Relaxed point defects in RbTmW2O8 (C2/c)

Each is one defect in a periodic cell, named by the atoms that it adds and removes. Nearby atoms may have rearranged, and its site needn't be the most stable one. Unless it was free, the lattice is the bulk crystal's, which may come from another functional.

W in place of one Rb atom (O64Rb7Tm8W17, charge +4, atomic moments summing to 1 μB), loosely relaxed in r2SCAN:
96
Lattice="-10.6431 0 0.0013 -0.8771 0 -11.4165 4.883 -10.3351 -5.7089" pbc="T T T"
O -0.962 -9.464 -16.013
W -5.696 -10.237 -15.735
O -4.434 -8.942 -15.101
O -0.105 -6.764 -14.96
O 3.718 -9.649 -14.62
O -3.246 -6.361 -14.604
O 1.095 -9.211 -14.105
O -5.817 -6.269 -13.774
O -2.516 -8.642 -13.397
W -4.363 -7.729 -13.362
O -8.521 -6.032 -13.19
W -2.546 -5.092 -13.085
W 2.448 -10.323 -12.954
W -1.861 -10.304 -12.765
Tm 0.536 -7.499 -12.795
W -6.999 -5.275 -12.678
Rb 0.498 -3.213 -12.739
O -1.103 -5.995 -12.555
O -5.201 -8.753 -12.319
O 2.553 -8.696 -12.117
O -3.743 -6.232 -12.149
O -2.536 -3.641 -12.055
O -0.615 -9.147 -11.658
O -5.635 -4.159 -11.591
O -9.13 -0.561 -11.598
O -6.497 -6.364 -11.163
O -8.323 -4.521 -11.081
O -1.244 -1.102 -11.07
O 0.959 -6.81 -10.676
O -4.541 -1.617 -10.736
O -0.297 -4.229 -10.279
O -5.893 -9.636 -10.086
Tm 3.187 -8.025 -10.025
Rb -2.068 -7.187 -10.025
W -5.196 -5.241 -10.018
Rb -7.422 -2.11 -9.975
W 1.166 -5.183 -9.854
Tm -2.059 -2.869 -9.944
W -4.369 -0.051 -9.852
O 1.525 -9.507 -9.694
O -3.621 -4.443 -9.736
O -4.97 -6.865 -9.239
O -10.167 -1.435 -9.186
O -1.072 -9.62 -8.92
O -6.242 -4.435 -8.844
O -3.02 -1.16 -8.761
O 2.484 -6.315 -8.733
O -3.701 -9.284 -8.507
O -0.222 -5.872 -8.258
O -8.933 -4.027 -8.333
O -5.695 -0.71 -8.276
O 3.622 -8.877 -7.869
O -1.433 -3.463 -7.89
O -2.824 -5.945 -7.49
O -8.257 -0.834 -7.316
Rb 0.776 -8.258 -7.199
Tm -4.409 -7.505 -7.159
W -7.608 -5.162 -7.201
Rb -4.514 -3.119 -7.153
W -1.306 -5.103 -7.073
Tm -9.915 -2.308 -7.105
W 3.718 -10.287 -6.778
O -6.138 -6.116 -6.824
O -0.976 -0.9 -6.791
O -2.226 -8.609 -6.577
O -7.347 -3.579 -6.349
O -3.609 -0.713 -6.088
O 1.902 -5.885 -6
O -5.365 -9.183 -5.922
O 0.001 -4.002 -5.877
O -0.756 -6.271 -5.572
O -6.385 -1.008 -5.489
O 2.542 -9.603 -5.373
O -2.691 -4.338 -5.435
O -3.877 -6.749 -5.123
O -9.314 -1.573 -4.945
Tm -1.659 -7.949 -4.564
O -5.316 -4.399 -4.564
W 0.629 -5.194 -4.426
W -4.865 -0.012 -4.425
Rb -6.906 -7.192 -4.289
W -3.737 -5.148 -4.263
Tm -6.9 -2.834 -4.256
Rb -1.796 -2.024 -4.284
O -8.571 -4.268 -3.929
W -9.554 -0.328 -3.66
O -4.74 -1.664 -3.645
O -0.556 -4.443 -3.202
O -7.825 -1.276 -2.852
O -3.21 -4.093 -2.694
O 0.059 -0.972 -2.31
O -6.182 -3.672 -2.145
O -2.486 -0.999 -1.642
Tm -4.186 -2.452 -1.461
W -7.201 -0.007 -1.534
O -5.697 -0.844 -1.101

W in place of one Tm atom (O64Rb8Tm7W17, charge +3), loosely relaxed in r2SCAN:
96
Lattice="-10.6431 0 0.0013 -0.8771 0 -11.4165 4.883 -10.3351 -5.7089" pbc="T T T"
O -0.902 -9.374 -15.981
Tm -2.625 -8.025 -15.734
W 0.557 -10.332 -15.569
O -4.19 -9.53 -15.379
O -0.09 -6.825 -14.769
O -6.792 -9.588 -14.583
O -3.389 -6.311 -14.496
O 1.066 -8.9 -13.9
O -6.146 -5.904 -13.902
O -2.152 -8.696 -13.625
O 1.841 -6.303 -13.076
W -2.766 -5.156 -13.009
W 2.607 -10.267 -12.917
W 0.327 -7.423 -12.86
W -1.884 -10.261 -12.772
Rb -4.965 -8.268 -12.849
Rb 0.339 -3.109 -12.846
W -7.209 -5.161 -12.692
O -1.185 -6.282 -12.626
O 2.909 -8.717 -12.065
O -2.437 -3.635 -12.111
O -0.384 -8.912 -11.78
O -3.829 -5.897 -11.799
O -9.216 -0.751 -11.771
O -5.864 -4.064 -11.72
O -6.581 -6.311 -11.208
O -1.283 -1.143 -11.21
O -3.148 -9.582 -11.106
O -8.559 -4.53 -11.121
O 0.736 -6.823 -10.942
O -4.568 -1.543 -10.743
O -5.748 -9.547 -10.307
O -0.486 -4.35 -10.287
W 0.148 -10.318 -10.125
W -5.24 -5.187 -10.123
W -10.594 -0.036 -10.075
Tm 3.349 -8.025 -9.955
Rb -2.12 -7.206 -9.974
Rb -7.446 -2.058 -10.006
W 0.998 -5.256 -9.896
Tm -2.038 -2.798 -9.927
O -3.773 -4.211 -9.756
O 1.606 -9.356 -9.716
O -5.001 -6.772 -9.276
O -10.456 -1.669 -9.245
O -0.993 -9.574 -8.98
O -6.368 -4.45 -8.963
O 2.328 -6.359 -8.817
O -2.969 -0.986 -8.744
O -3.709 -9.219 -8.396
O -9.067 -4.07 -8.435
O -0.311 -5.939 -8.218
O -5.601 -0.644 -8.218
O 3.826 -8.688 -7.839
O -1.582 -3.571 -7.834
O -8.201 -0.894 -7.478
O -2.899 -6.042 -7.401
W -2.376 -10.32 -7.252
W -7.714 -5.181 -7.29
Rb 0.788 -8.342 -7.139
Tm -4.556 -7.537 -7.142
Rb -4.543 -3.1 -7.139
Tm -9.836 -2.392 -7.137
W 3.962 -10.321 -7.02
W -1.388 -5.181 -7.002
O -6.195 -6.025 -6.885
O -0.86 -0.925 -6.796
O -7.539 -3.558 -6.464
O -2.222 -8.698 -6.428
O 1.859 -5.938 -6.072
O -3.459 -0.633 -6.058
O -5.357 -9.221 -5.873
O -0.027 -4.064 -5.858
O -0.775 -6.355 -5.473
O -6.096 -0.988 -5.531
O 2.572 -9.578 -5.292
O -2.725 -4.455 -5.327
O -4.112 -6.764 -5.017
O -9.23 -1.674 -5.027
O -5.32 -4.202 -4.529
W 0.542 -5.245 -4.396
Tm -7.061 -2.797 -4.361
Rb -6.974 -7.207 -4.308
Rb -1.628 -2.057 -4.275
W -3.857 -5.188 -4.167
W -9.103 -0.036 -4.195
O -8.608 -4.357 -4.002
O -4.482 -1.527 -3.534
O -0.536 -4.516 -3.167
O -7.779 -1.142 -3.062
O -3.234 -4.065 -2.572
O 0.152 -0.757 -2.499
O -6.681 -3.654 -2.18
O -2.453 -0.842 -1.702
Tm -4.087 -2.276 -1.434
O -5.735 -0.859 -1.158

W in place of one Tm atom (O64Rb8Tm7W17, charge +2, atomic moments summing to 0.9 μB), loosely relaxed in r2SCAN:
96
Lattice="-10.6431 0 0.0013 -0.8771 0 -11.4165 4.883 -10.3351 -5.7089" pbc="T T T"
O -0.891 -9.364 -15.969
Tm -2.622 -8.019 -15.724
W 0.571 -10.324 -15.555
O -4.187 -9.527 -15.387
O -0.069 -6.801 -14.78
O -6.788 -9.594 -14.59
O -3.381 -6.31 -14.487
O 1.093 -8.971 -13.907
O -6.139 -5.906 -13.907
O -2.178 -8.718 -13.623
O 1.853 -6.237 -13.107
W -2.746 -5.168 -12.988
W 2.594 -10.281 -12.92
W 0.329 -7.439 -12.863
W -1.878 -10.275 -12.769
Rb -4.968 -8.273 -12.85
Rb 0.338 -3.115 -12.847
W -7.232 -5.172 -12.713
O -1.197 -6.217 -12.589
O 2.924 -8.738 -12.066
O -2.468 -3.612 -12.106
O -0.397 -8.975 -11.779
O -3.84 -5.902 -11.794
O -9.212 -0.75 -11.774
O -5.866 -4.062 -11.708
O -6.589 -6.31 -11.217
O -1.279 -1.141 -11.214
O -3.153 -9.589 -11.1
O -8.553 -4.499 -11.112
O 0.723 -6.793 -10.931
O -4.565 -1.536 -10.737
O -5.752 -9.54 -10.301
O -0.476 -4.32 -10.276
W 0.138 -10.315 -10.136
W -5.25 -5.182 -10.133
W -10.59 -0.038 -10.08
Tm 3.34 -8.018 -9.967
Rb -2.118 -7.206 -9.98
Rb -7.441 -2.056 -10.005
W 1.004 -5.252 -9.905
Tm -2.05 -2.807 -9.947
O -3.777 -4.219 -9.751
O 1.596 -9.35 -9.725
O -5.015 -6.775 -9.284
O -10.44 -1.665 -9.25
O -1.001 -9.576 -8.98
O -6.37 -4.448 -8.96
O 2.331 -6.354 -8.818
O -2.959 -1.019 -8.75
O -3.71 -9.215 -8.39
O -9.061 -4.068 -8.417
O -0.312 -5.939 -8.216
O -5.609 -0.667 -8.223
O 3.814 -8.688 -7.843
O -1.592 -3.574 -7.842
O -8.203 -0.91 -7.465
O -2.899 -6.045 -7.401
W -2.369 -10.318 -7.254
W -7.714 -5.174 -7.288
Rb 0.788 -8.344 -7.139
Tm -4.556 -7.528 -7.143
Rb -4.543 -3.111 -7.141
Tm -9.839 -2.394 -7.137
W 3.956 -10.317 -7.019
W -1.386 -5.177 -7.003
O -6.194 -6.027 -6.886
O -0.857 -0.934 -6.811
O -7.527 -3.561 -6.451
O -2.21 -8.699 -6.425
O 1.863 -5.939 -6.073
O -3.452 -0.662 -6.05
O -5.355 -9.217 -5.88
O -0.03 -4.065 -5.873
O -0.777 -6.352 -5.471
O -6.105 -1.018 -5.524
O 2.581 -9.577 -5.294
O -2.723 -4.452 -5.331
O -4.095 -6.768 -5.008
O -9.25 -1.67 -5.02
O -5.317 -4.211 -4.536
W 0.538 -5.243 -4.387
Rb -6.973 -7.207 -4.302
Tm -7.051 -2.805 -4.34
Rb -1.631 -2.056 -4.275
W -3.848 -5.182 -4.158
W -9.109 -0.037 -4.19
O -8.618 -4.329 -4.011
O -4.483 -1.523 -3.535
O -0.543 -4.487 -3.175
O -7.784 -1.14 -3.059
O -3.234 -4.063 -2.585
O 0.148 -0.756 -2.499
O -6.654 -3.631 -2.187
O -2.456 -0.839 -1.701
Tm -4.085 -2.297 -1.431
O -5.731 -0.856 -1.158

One Rb vacancy (O128Rb15Tm16W32, charge -1), relaxed in r2SCAN:
191
Lattice="-10.6431 -10.3351 0.0013 10.6431 -10.3351 -0.0013 -9.7661 0 11.4178" pbc="T T T"
O -0.393 -11.473 0.2
O -5.717 -6.302 0.202
O 4.929 -6.309 0.192
O -0.39 -1.133 0.204
O 3.013 -14.763 0.347
O 3.016 -4.433 0.347
O -2.312 -9.601 0.353
O 8.34 -9.595 0.35
O 1.749 -17.139 0.695
O -3.594 -11.969 0.706
O 7.059 -11.968 0.7
O 1.734 -6.803 0.7
O 0.411 -14.643 1.12
O -4.915 -9.467 1.123
O 5.732 -9.477 1.121
O 0.41 -4.31 1.123
W -4.359 -15.528 1.315
W 0.96 -10.358 1.314
W -4.36 -5.186 1.319
Tm -1.215 -13.161 1.438
Rb -6.543 -12.371 1.431
Rb 4.1 -12.376 1.425
W -9.682 -10.345 1.353
Tm 4.101 -7.996 1.423
Rb -1.227 -7.207 1.424
Tm -1.222 -2.816 1.429
Rb -1.187 -17.556 1.452
W 1.92 -15.529 1.543
W -3.415 -10.354 1.544
W 7.244 -10.356 1.542
Tm -6.586 -7.99 1.463
W 1.917 -5.192 1.539
O -2.854 -14.643 1.733
O -8.157 -9.504 1.734
O 2.47 -9.477 1.73
O -2.848 -4.305 1.73
O -4.176 -17.139 2.152
O -9.504 -11.976 2.161
O 1.146 -11.968 2.152
O -4.164 -6.795 2.155
O -5.458 -14.77 2.505
O -10.778 -9.6 2.54
O -0.133 -9.596 2.505
O -5.447 -4.422 2.507
O -7.353 -6.274 2.643
O -2.049 -11.471 2.663
O 3.272 -6.31 2.657
O -2.053 -1.133 2.661
O -2.837 -19.533 3.045
O 2.485 -14.362 3.048
O -2.828 -9.199 3.049
O -8.156 -14.376 3.052
O 0.596 -16.244 3.197
O -4.745 -11.063 3.21
O 5.892 -11.076 3.2
O 0.573 -5.916 3.202
O -5.986 -8.693 3.543
O -0.7 -13.877 3.557
O 4.612 -8.706 3.554
O -0.712 -3.547 3.555
O -2.019 -16.37 3.968
O -7.335 -11.224 3.961
O 3.288 -11.196 3.977
O -2.033 -6.037 3.98
W -6.8 -15.49 4.17
W -12.103 -10.299 4.175
W -1.479 -10.317 4.17
W -6.825 -5.168 4.181
Tm -3.644 -17.854 4.286
Rb -3.662 -13.462 4.282
Tm -8.983 -12.67 4.283
Tm 1.66 -12.691 4.282
Rb 1.659 -8.305 4.282
Tm -3.681 -7.519 4.278
Rb -3.664 -3.127 4.283
W -0.5 -15.503 4.382
W -5.865 -10.297 4.39
W 4.798 -10.318 4.393
W -0.525 -5.155 4.393
O -5.292 -16.372 4.583
O -10.635 -11.229 4.604
O 0.031 -11.196 4.586
O -5.305 -6.034 4.596
O -6.614 -13.881 5.009
O -11.978 -8.696 5.023
O -1.294 -8.706 5.009
O -6.626 -3.542 5.007
O -7.898 -16.25 5.361
O -13.223 -11.064 5.355
O -2.574 -11.076 5.362
O -7.921 -5.909 5.366
O -4.496 -19.535 5.514
O -9.812 -14.376 5.513
O 0.833 -14.363 5.514
O -4.487 -9.198 5.519
O -5.272 -11.466 5.903
O -10.615 -6.274 5.922
O 0.046 -6.309 5.906
O -5.276 -1.136 5.902
O -7.19 -9.597 6.026
O -1.878 -14.757 6.056
O 3.452 -9.597 6.058
O -1.867 -4.435 6.06
O -3.16 -17.129 6.408
O -8.46 -11.975 6.404
O 2.173 -11.969 6.411
O -3.148 -6.803 6.411
O -4.478 -14.64 6.834
O -9.811 -9.504 6.832
O 0.849 -9.477 6.834
O -4.471 -4.308 6.831
W -9.243 -15.527 7.025
W -14.552 -10.355 7.021
W -3.925 -10.355 7.021
W -9.245 -5.195 7.021
Rb -6.098 -17.542 7.139
Tm -6.103 -13.151 7.134
Rb -11.423 -12.371 7.134
Rb -0.781 -12.376 7.137
Tm -11.381 -7.99 7.102
Tm -0.782 -7.996 7.14
Rb -6.137 -7.22 7.112
Tm -6.111 -2.826 7.125
W -2.965 -15.521 7.245
W 2.358 -10.358 7.25
W -8.285 -10.344 7.212
W -2.966 -5.193 7.249
O -7.735 -14.645 7.441
O -13.052 -9.467 7.442
O -2.413 -9.477 7.442
O -7.736 -4.31 7.444
O -9.058 -17.138 7.864
O -14.372 -11.969 7.86
O -3.74 -11.968 7.862
O -9.075 -6.806 7.867
O -10.34 -14.769 8.217
O -15.655 -9.601 8.212
O -5.021 -9.594 8.213
O -10.338 -4.428 8.217
O -6.934 -11.468 8.361
O -12.252 -6.302 8.363
O -1.611 -6.309 8.372
O -6.932 -1.139 8.365
O -7.72 -9.203 8.744
O -7.716 -19.538 8.759
O -13.039 -14.376 8.763
O -2.396 -14.366 8.758
O -4.311 -16.242 8.917
O -9.632 -11.082 8.92
O 1.017 -11.077 8.915
O -4.313 -5.916 8.907
O -5.593 -13.872 9.268
O -10.907 -8.708 9.265
O -0.26 -8.706 9.273
O -5.59 -3.543 9.261
O -6.915 -16.368 9.684
O -12.237 -11.203 9.686
O -1.587 -11.199 9.691
O -6.917 -6.034 9.684
W -11.682 -15.49 9.883
W -17.005 -10.32 9.882
W -6.37 -10.32 9.868
W -11.683 -5.15 9.873
Tm -8.54 -17.857 9.999
Rb -8.543 -13.468 9.992
Tm -13.866 -12.683 9.992
Tm -3.223 -12.684 9.99
Rb -13.867 -8.295 9.991
Rb -3.223 -8.307 9.991
Tm -8.551 -7.522 9.983
Rb -8.548 -3.134 9.99
W -5.408 -15.485 10.108
W -10.729 -10.319 10.101
W -0.077 -10.32 10.113
W -5.408 -5.155 10.098
O -10.174 -16.37 10.298
O -15.496 -11.203 10.297
O -4.86 -11.199 10.29
O -10.176 -6.033 10.297
O -11.502 -13.878 10.721
O -16.827 -8.709 10.719
O -6.187 -8.706 10.708
O -11.499 -3.537 10.714
O -12.778 -16.251 11.075
O -18.101 -11.082 11.063
O -7.464 -11.076 11.065
O -12.78 -5.907 11.064
O -9.37 -19.539 11.238
O -14.695 -14.376 11.22
O -4.052 -14.367 11.221
O -9.375 -9.203 11.223
